Relaxed structures from a DFT study of the ligand transfer F* + Ga(NMe2)3 → NMe2* + GaF(NMe2)2, which hands NMe2 to a top Zr atom (originally bonded to 5 F and 3 O) on fluorinated monoclinic ZrO2(-111), with 18.0 F per nm²

They can include metastable forms and reference structures, such as a clean host or a free molecule. Learned potentials proposed many of the starting structures, and made any amorphous part.

A slab (C6F48GaH18N3O48Zr36), relaxed in r2SCAN+rVV10 with the first 48 atoms held:
160
Lattice="11.9703 0 0 -4.9808 11.1149 0 0 0 27.5" pbc="T T F"
F 9.416 1.998 6.005
F 3.769 5.708 6.004
F -1.879 9.416 6
F 6.556 1.361 6.582
F 0.907 5.067 6.582
F 7.224 8.771 6.582
F 2.499 2.951 6.812
F 8.819 6.657 6.812
F 3.168 10.36 6.813
F -0.054 2.424 6.918
F 6.268 6.127 6.92
F 0.618 9.832 6.919
F 1.662 0.015 7.116
F 7.983 3.722 7.116
F 2.332 7.427 7.116
F 10.669 0.321 7.457
F 5.018 4.027 7.456
F -0.633 7.733 7.457
Zr 9.733 2.516 7.792
Zr 4.082 6.221 7.793
Zr -1.568 9.925 7.79
O 4.276 0.652 7.855
O -1.375 4.358 7.854
O 4.945 8.062 7.856
Zr 6.382 0.217 8.083
Zr 0.73 3.923 8.081
Zr 7.05 7.628 8.082
Zr 3.832 2.529 8.253
Zr -1.818 6.235 8.253
Zr 4.502 9.94 8.254
F 8.421 0.907 8.529
F 2.77 4.612 8.528
F -2.88 8.319 8.529
Zr 0.496 0.382 8.725
Zr 6.815 4.087 8.724
Zr 1.165 7.793 8.724
F 1.828 2.098 8.913
F 8.149 5.802 8.914
F 2.499 9.507 8.915
O 5.924 2.207 8.965
O 0.273 5.912 8.964
O 6.593 9.617 8.966
O -0.662 2.122 9.224
O 5.658 5.827 9.225
O 0.008 9.533 9.225
O 8.57 3.279 9.473
O 2.92 6.984 9.473
O -2.73 10.69 9.473
O 3.851 2.961 10.201
O -1.799 6.671 10.2
O 4.521 10.376 10.2
O 6.658 0.241 10.517
O 1.005 3.945 10.514
O 7.324 7.652 10.511
O 0.223 0.29 10.84
O 6.545 3.992 10.84
O 0.892 7.697 10.84
Zr 5.559 2.019 11.126
Zr -0.094 5.726 11.129
Zr 6.227 9.429 11.124
O 4.253 0.461 11.317
Zr -0.283 2.362 11.334
O -1.401 4.166 11.31
Zr 6.034 6.067 11.334
O 4.919 7.869 11.31
Zr 0.386 9.771 11.338
Zr 8.607 3.539 11.542
Zr 2.956 7.243 11.542
Zr -2.694 10.951 11.542
O 9.723 1.736 11.567
O 4.069 5.439 11.562
O -1.58 9.147 11.562
Zr -2.88 7.591 11.748
Zr 8.421 0.174 11.755
Zr 2.77 3.88 11.752
O 1.78 1.904 12.039
O 8.096 5.616 12.031
O 2.447 9.312 12.036
O 7.324 1.958 12.376
O 1.668 5.661 12.371
O -3.982 9.371 12.369
O 4.485 2.935 12.687
O -1.179 6.641 12.687
O 5.141 10.33 12.685
O -0.245 2.636 13.404
O 6.057 6.322 13.405
O 0.409 10.019 13.409
O 2.664 0.075 13.662
O 8.989 3.802 13.662
O 3.33 7.481 13.663
O 2.406 3.689 13.902
O -3.254 7.407 13.902
O 3.058 11.088 13.905
F 0.174 0.105 13.964
F 6.513 3.802 13.981
F 0.844 7.501 13.979
Zr 1.515 1.816 14.15
Zr 7.829 5.537 14.136
Zr 2.174 9.218 14.147
F -0.103 4.989 14.347
F 5.558 1.27 14.362
F 6.224 8.681 14.363
Zr 4.506 3.361 14.63
Zr -1.163 7.066 14.636
Zr 5.159 10.759 14.628
Zr 7.607 1.961 14.788
Zr 1.943 5.671 14.796
Zr -3.704 9.395 14.791
O 9.709 1.535 14.928
O 4.052 5.237 15.025
O -1.601 8.948 15.028
Zr -1.41 3.377 15.073
Zr 4.902 7.083 15.106
Zr -0.742 10.789 15.106
F 3.306 1.874 15.431
F -2.37 5.584 15.432
F 3.964 9.268 15.435
F 0.333 2.171 15.757
F 6.662 5.878 15.755
F 1.014 9.588 15.765
F 8.462 3.397 16.002
F 2.74 7.147 15.983
F -2.908 10.88 15.974
F 5.859 2.934 16.068
F 0.183 6.637 16.073
F 6.515 10.354 16.062
F 7.464 0.807 16.291
F 1.773 4.497 16.278
F 8.096 8.245 16.291
F -1.009 4 16.841
F 4.564 0.195 16.892
F 5.232 7.592 16.895
H 10.087 1.338 17.557
H 8.129 6.513 17.969
H 8.158 4.746 18.09
H -0.315 1.662 18.322
C 10.599 1.486 18.533
H 2.126 5.438 18.579
C 8.324 5.671 18.646
H 8.009 2.221 18.688
H 0.655 6.393 18.777
H 10.512 0.529 19.066
Ga -1.225 4.253 19.232
N -2.3 5.723 19.169
H -2.068 7.823 19.185
N 10.024 2.565 19.285
H 2.116 3.06 19.306
C 1.292 5.653 19.263
H 7.562 5.725 19.441
C 8.628 2.346 19.592
N 0.55 4.456 19.575
C -2.017 6.957 19.864
C 1.38 3.382 20.061
H 8.501 1.436 20.195
H 8.223 3.182 20.163
H 1.725 6.112 20.165
H 0.773 2.518 20.336
H -1.021 6.935 20.307
H -2.738 7.144 20.674
H 1.948 3.688 20.952

A slab (C6F48GaH18N3O48Zr36), relaxed in r2SCAN+rVV10 with the first 48 atoms held:
160
Lattice="11.9703 0 0 -4.9808 11.1149 0 0 0 27.5" pbc="T T F"
F 9.416 1.998 6.005
F 3.769 5.708 6.004
F -1.879 9.416 6
F 6.556 1.361 6.582
F 0.907 5.067 6.582
F 7.224 8.771 6.582
F 2.499 2.951 6.812
F 8.819 6.657 6.812
F 3.168 10.36 6.813
F -0.054 2.424 6.918
F 6.268 6.127 6.92
F 0.618 9.832 6.919
F 1.662 0.015 7.116
F 7.983 3.722 7.116
F 2.332 7.427 7.116
F 10.669 0.321 7.457
F 5.018 4.027 7.456
F -0.633 7.733 7.457
Zr 9.733 2.516 7.792
Zr 4.082 6.221 7.793
Zr -1.568 9.925 7.79
O 4.276 0.652 7.855
O -1.375 4.358 7.854
O 4.945 8.062 7.856
Zr 6.382 0.217 8.083
Zr 0.73 3.923 8.081
Zr 7.05 7.628 8.082
Zr 3.832 2.529 8.253
Zr -1.818 6.235 8.253
Zr 4.502 9.94 8.254
F 8.421 0.907 8.529
F 2.77 4.612 8.528
F -2.88 8.319 8.529
Zr 0.496 0.382 8.725
Zr 6.815 4.087 8.724
Zr 1.165 7.793 8.724
F 1.828 2.098 8.913
F 8.149 5.802 8.914
F 2.499 9.507 8.915
O 5.924 2.207 8.965
O 0.273 5.912 8.964
O 6.593 9.617 8.966
O -0.662 2.122 9.224
O 5.658 5.827 9.225
O 0.008 9.533 9.225
O 8.57 3.279 9.473
O 2.92 6.984 9.473
O -2.73 10.69 9.473
O 3.851 2.963 10.2
O -1.799 6.672 10.198
O 4.521 10.376 10.203
O 6.659 0.241 10.52
O 1.007 3.946 10.512
O 7.323 7.653 10.513
O 0.223 0.289 10.841
O 6.544 3.992 10.839
O 0.894 7.699 10.84
Zr 5.558 2.02 11.129
Zr -0.094 5.726 11.127
Zr 6.224 9.431 11.131
O 4.253 0.462 11.316
Zr -0.283 2.363 11.33
O -1.4 4.167 11.3
Zr 6.035 6.067 11.336
O 4.921 7.87 11.316
Zr 0.387 9.772 11.34
Zr 8.607 3.542 11.539
Zr 2.956 7.245 11.543
Zr -2.694 10.948 11.543
O 9.724 1.737 11.568
O 4.069 5.44 11.561
O -1.579 9.146 11.563
Zr -2.88 7.588 11.748
Zr 8.423 0.175 11.76
Zr 2.771 3.883 11.752
O 1.782 1.907 12.035
O 8.095 5.616 12.03
O 2.451 9.314 12.039
O 7.325 1.959 12.375
O 1.669 5.663 12.369
O -3.981 9.367 12.369
O 4.481 2.94 12.685
O -1.175 6.639 12.681
O 5.139 10.336 12.697
O -0.244 2.645 13.396
O 6.057 6.309 13.408
O 0.418 10.027 13.408
O 8.994 3.807 13.648
O 2.658 0.069 13.657
O 3.331 7.478 13.661
F 0.173 0.118 13.948
O 2.405 3.696 13.909
O -3.251 7.397 13.9
O 3.066 11.094 13.914
F 6.509 3.798 13.98
F 0.845 7.509 13.975
Zr 1.52 1.815 14.141
Zr 7.829 5.529 14.143
Zr 2.181 9.222 14.151
F 6.229 8.67 14.346
F 5.556 1.278 14.352
F -0.096 4.999 14.352
Zr 4.5 3.371 14.634
Zr -1.163 7.07 14.631
Zr 5.174 10.774 14.645
Zr 7.596 1.965 14.788
Zr 1.949 5.688 14.787
Zr -3.7 9.388 14.791
O 9.704 1.549 14.954
O 4.048 5.246 15.037
O -1.592 8.953 15.01
Zr -1.408 3.384 15.053
Zr 4.908 7.089 15.106
Zr -0.74 10.795 15.105
F 3.315 1.853 15.399
F -2.351 5.572 15.433
F 3.981 9.267 15.424
F 0.343 2.167 15.742
F 6.668 5.887 15.762
F 1.017 9.593 15.764
F 8.412 3.438 15.972
F 2.735 7.173 15.975
F 6.582 10.314 16.029
F -2.888 10.869 15.976
F 5.833 2.942 16.074
F 0.165 6.663 16.078
F 7.405 0.821 16.287
F 1.741 4.551 16.287
F 8.134 8.219 16.286
F 4.56 0.195 16.895
F -1.051 3.889 16.861
F 5.235 7.607 16.893
H 9.775 0.209 17.381
H 2.974 3.009 17.75
H 1.934 1.58 17.93
H 9.212 1.792 17.961
C 9.752 0.893 18.263
C 2.415 2.393 18.478
H -2.011 5.843 18.505
H 6.943 10.401 18.468
N 11.069 1.202 18.729
H 9.137 0.363 19.007
H -0.323 5.786 19.035
Ga -0.349 2.914 19.105
H 2.455 5.045 19.121
C 11.777 0.047 19.245
H 3.165 1.952 19.152
N 1.448 3.183 19.192
H 8.413 4.036 19.217
C -1.347 5.572 19.346
H 0.786 0.336 19.625
N -1.495 4.188 19.73
C 2.034 4.328 19.846
C 9.107 3.854 20.057
H 6.245 10.683 20.069
H -1.597 6.241 20.181
H 9.023 2.805 20.345
H 2.853 4.024 20.513
H 1.292 4.851 20.451
H 8.752 4.46 20.902

A slab (C6F48GaH18N3O48Zr36), relaxed in r2SCAN+rVV10 with the first 48 atoms held:
160
Lattice="11.9703 0 0 -4.9808 11.1149 0 0 0 27.5" pbc="T T F"
F 9.416 1.998 6.005
F 3.769 5.708 6.004
F -1.879 9.416 6
F 6.556 1.361 6.582
F 0.907 5.067 6.582
F 7.224 8.771 6.582
F 2.499 2.951 6.812
F 8.819 6.657 6.812
F 3.168 10.36 6.813
F -0.054 2.424 6.918
F 6.268 6.127 6.92
F 0.618 9.832 6.919
F 1.662 0.015 7.116
F 7.983 3.722 7.116
F 2.332 7.427 7.116
F 10.669 0.321 7.457
F 5.018 4.027 7.456
F -0.633 7.733 7.457
Zr 9.733 2.516 7.792
Zr 4.082 6.221 7.793
Zr -1.568 9.925 7.79
O 4.276 0.652 7.855
O -1.375 4.358 7.854
O 4.945 8.062 7.856
Zr 6.382 0.217 8.083
Zr 0.73 3.923 8.081
Zr 7.05 7.628 8.082
Zr 3.832 2.529 8.253
Zr -1.818 6.235 8.253
Zr 4.502 9.94 8.254
F 8.421 0.907 8.529
F 2.77 4.612 8.528
F -2.88 8.319 8.529
Zr 0.496 0.382 8.725
Zr 6.815 4.087 8.724
Zr 1.165 7.793 8.724
F 1.828 2.098 8.913
F 8.149 5.802 8.914
F 2.499 9.507 8.915
O 5.924 2.207 8.965
O 0.273 5.912 8.964
O 6.593 9.617 8.966
O -0.662 2.122 9.224
O 5.658 5.827 9.225
O 0.008 9.533 9.225
O 8.57 3.279 9.473
O 2.92 6.984 9.473
O -2.73 10.69 9.473
O 3.848 2.969 10.201
O -1.796 6.663 10.201
O 4.522 10.368 10.194
O 6.653 0.252 10.517
O 1.005 3.952 10.534
O 7.335 7.639 10.514
O 0.224 0.287 10.844
O 6.55 3.994 10.844
O 0.891 7.697 10.84
Zr 5.529 2.039 11.148
Zr -0.082 5.722 11.127
Zr 6.24 9.422 11.119
O 4.242 0.463 11.305
O -1.404 4.166 11.322
Zr 6.035 6.063 11.332
O 4.928 7.872 11.302
Zr 0.386 9.781 11.342
Zr -0.293 2.366 11.362
Zr 8.618 3.542 11.544
O 4.064 5.456 11.54
Zr 2.957 7.257 11.542
Zr -2.693 10.942 11.543
O 9.702 1.73 11.557
O -1.57 9.139 11.579
Zr 8.42 0.156 11.719
Zr 2.795 3.891 11.771
Zr -2.873 7.575 11.751
O 1.784 1.908 12.02
O 8.111 5.598 12.044
O 2.437 9.326 12.025
O 7.303 1.963 12.391
O 1.675 5.673 12.392
O -3.977 9.355 12.364
O 4.497 2.969 12.702
O -1.177 6.611 12.683
O 5.161 10.331 12.66
O -0.297 2.578 13.421
O 6.053 6.274 13.396
O 0.449 10.124 13.41
O 3.347 7.542 13.633
O 2.64 0.06 13.658
O 8.909 3.713 13.711
O 2.366 3.694 13.911
O -3.253 7.381 13.898
F 0.824 7.557 13.902
O 3.102 11.093 13.88
F 0.191 0.073 14.003
Zr 1.469 1.828 14.088
Zr 7.809 5.501 14.141
Zr 2.169 9.234 14.157
F 6.466 3.759 14.293
F -0.117 4.958 14.426
F 6.235 8.666 14.355
F 5.511 1.401 14.48
Zr 7.723 1.973 14.598
Zr -1.169 7.035 14.621
Zr 5.185 10.741 14.607
Zr 4.392 3.374 14.74
Zr 1.918 5.714 14.769
Zr -3.663 9.366 14.77
O 4.005 5.312 14.931
O 9.75 1.497 15.009
O -1.559 8.944 14.951
Zr 4.893 7.104 15.1
Zr -0.745 10.824 15.11
F 3.191 1.821 15.43
F -2.408 5.566 15.426
F 3.967 9.303 15.447
Zr -1.414 3.342 15.473
F 0.422 2.344 15.783
F 6.678 5.978 15.759
F 1.019 9.624 15.768
F 2.711 7.24 15.919
F 0.249 6.751 16.024
F -2.891 10.796 16.006
F 8.472 3.379 16.059
F 6.494 10.326 16.083
F 7.254 1.01 16.185
F 1.884 4.581 16.307
F 8.147 8.231 16.289
F 5.236 3.21 16.453
F 4.512 0.157 16.924
F -0.756 4.596 16.902
F 5.151 7.563 16.921
H 9.663 0.436 17.581
N 10.449 2.406 17.723
H 0.032 0.947 17.771
H 8.447 1.708 17.798
C 9.444 1.392 18.073
H 0.579 2.61 18.066
H 6.547 4.915 18.088
C -0.223 1.898 18.243
H 7.283 3.33 18.289
H 7.855 6.933 18.478
H 1.165 4.673 18.611
N 8.574 4.966 18.632
Ga -1.776 4.133 18.657
C 7.267 4.343 18.686
C 8.525 6.338 19.111
H -2.454 6.796 19.084
H 9.466 1.194 19.151
H -0.3 1.735 19.323
H 6.875 4.301 19.714
C 0.897 4.776 19.661
N -0.535 4.744 19.84
H 1.3 5.74 20.004
H 8.149 6.41 20.144
H 1.416 3.989 20.233
C -0.945 5.076 21.187
H -2.033 5.051 21.277
H -0.608 6.085 21.466
H -0.532 4.378 21.931

A slab (C2F47H6NO48Zr36), relaxed in r2SCAN+rVV10 with the first 48 atoms held:
140
Lattice="11.9703 0 0 -4.9808 11.1149 0 0 0 27.5" pbc="T T F"
F 9.416 1.998 6.005
F 3.769 5.708 6.004
F -1.879 9.416 6
F 6.556 1.361 6.582
F 0.907 5.067 6.582
F 7.224 8.771 6.582
F 2.499 2.951 6.812
F 8.819 6.657 6.812
F 3.168 10.36 6.813
F -0.054 2.424 6.918
F 6.268 6.127 6.92
F 0.618 9.832 6.919
F 1.662 0.015 7.116
F 7.983 3.722 7.116
F 2.332 7.427 7.116
F 10.669 0.321 7.457
F 5.018 4.027 7.456
F -0.633 7.733 7.457
Zr 9.733 2.516 7.792
Zr 4.082 6.221 7.793
Zr -1.568 9.925 7.79
O 4.276 0.652 7.855
O -1.375 4.358 7.854
O 4.945 8.062 7.856
Zr 6.382 0.217 8.083
Zr 0.73 3.923 8.081
Zr 7.05 7.628 8.082
Zr 3.832 2.529 8.253
Zr -1.818 6.235 8.253
Zr 4.502 9.94 8.254
F 8.421 0.907 8.529
F 2.77 4.612 8.528
F -2.88 8.319 8.529
Zr 0.496 0.382 8.725
Zr 6.815 4.087 8.724
Zr 1.165 7.793 8.724
F 1.828 2.098 8.913
F 8.149 5.802 8.914
F 2.499 9.507 8.915
O 5.924 2.207 8.965
O 0.273 5.912 8.964
O 6.593 9.617 8.966
O -0.662 2.122 9.224
O 5.658 5.827 9.225
O 0.008 9.533 9.225
O 8.57 3.279 9.473
O 2.92 6.984 9.473
O -2.73 10.69 9.473
O 3.856 2.977 10.192
O -1.802 6.662 10.203
O 4.52 10.367 10.206
O 6.657 0.25 10.526
O 1.011 3.948 10.517
O 7.335 7.652 10.534
O 0.23 0.279 10.847
O 6.545 3.999 10.846
O 0.893 7.702 10.839
Zr 5.543 2.029 11.135
Zr -0.08 5.718 11.117
Zr 6.217 9.442 11.158
O 4.239 0.457 11.29
Zr -0.287 2.357 11.339
O -1.392 4.166 11.32
O 4.919 7.876 11.306
Zr 0.387 9.781 11.34
Zr 6.043 6.073 11.357
O 9.7 1.74 11.534
Zr 8.614 3.555 11.545
Zr 2.961 7.258 11.54
Zr -2.686 10.94 11.536
O 4.08 5.451 11.584
O -1.582 9.131 11.584
Zr 2.788 3.88 11.748
Zr 8.445 0.169 11.753
Zr -2.881 7.553 11.756
O 1.799 1.902 12.012
O 2.443 9.326 12.032
O 8.099 5.606 12.064
O 7.307 1.967 12.384
O 1.672 5.673 12.376
O -3.987 9.354 12.415
O 4.448 2.908 12.68
O -1.157 6.602 12.679
O 5.187 10.368 12.715
O -0.294 2.486 13.38
O 6.116 6.421 13.421
O 0.428 10.116 13.403
O 3.308 7.515 13.645
O 2.607 0.039 13.667
O 8.934 3.756 13.662
O 8.051 0.008 13.906
O 2.36 3.7 13.889
O -3.21 7.351 13.936
F 6.39 3.838 14
F 0.83 7.544 13.959
Zr 1.454 1.827 14.095
Zr 2.16 9.255 14.14
Zr 7.802 5.484 14.212
F 0.182 0.052 14.32
F -0.078 4.928 14.43
F 5.518 1.38 14.451
Zr 7.621 2.055 14.617
Zr -1.14 7.039 14.612
F 6.241 8.818 14.562
Zr 4.391 3.39 14.674
Zr 1.984 5.729 14.717
Zr -3.578 9.36 14.685
Zr 5.099 10.844 14.735
O 4.057 5.33 14.87
O -1.509 8.938 14.946
O 9.636 1.647 15.016
Zr 4.906 7.158 15.117
Zr -0.742 10.838 15.142
Zr -1.449 3.435 15.347
F 3.216 1.831 15.414
F 3.911 9.28 15.42
F -2.311 5.557 15.495
F 0.432 2.448 15.77
F 8.084 3.685 15.85
F 6.647 5.992 15.792
F 1.017 9.65 15.766
F 2.708 7.205 15.944
F -2.827 10.759 16.019
F 0.186 6.635 16.077
F 7.343 1.045 16.224
F 5.452 3.187 16.27
F 1.981 4.6 16.275
F 8.095 8.358 16.281
F 5.936 10.667 16.454
F 4.565 0.217 16.93
F 5.113 7.56 16.948
N 10.348 3.36 17.317
H 0.181 4.48 17.33
H 8.63 2.2 17.703
C -0.506 3.98 18.015
C 9.404 2.746 18.233
H 0.075 3.238 18.574
H -0.877 4.742 18.71
H 9.932 2.049 18.893
H 8.924 3.51 18.854
